Relaxed crystal structures

Sr2CdZnS4 (I-42m), relaxed in r2SCAN:
{"group": "I-42m", "cell": {"a": 6.088, "c": 12.435}, "sites": [["Sr", "4d", 0, 0.5, 0.25], ["Cd", "2a", 0, 0, 0], ["Zn", "2b", 0, 0, 0.5], ["S", "8i", 0.2354, 0.2354, 0.3982]]}

Ca2HgZnS4 (I-42m), relaxed in r2SCAN:
{"group": "I-42m", "cell": {"a": 5.961, "c": 11.929}, "sites": [["Ca", "4d", 0, 0.5, 0.25], ["Hg", "2a", 0, 0, 0], ["Zn", "2b", 0, 0, 0.5], ["S", "8i", 0.2326, 0.2326, 0.3894]]}

Ca2CdZnS4 (I-42m), relaxed in r2SCAN:
{"group": "I-42m", "cell": {"a": 5.922, "c": 12.018}, "sites": [["Ca", "4d", 0, 0.5, 0.25], ["Cd", "2a", 0, 0, 0], ["Zn", "2b", 0, 0, 0.5], ["S", "8i", 0.2351, 0.2351, 0.3899]]}

Mg3ZnS4 (I-42m), relaxed in r2SCAN:
{"group": "I-42m", "cell": {"a": 5.591, "c": 11.164}, "sites": [["Mg", "4d", 0, 0.5, 0.25], ["Mg", "2a", 0, 0, 0], ["Zn", "2b", 0, 0, 0.5], ["S", "8i", 0.2427, 0.2427, 0.3779]]}
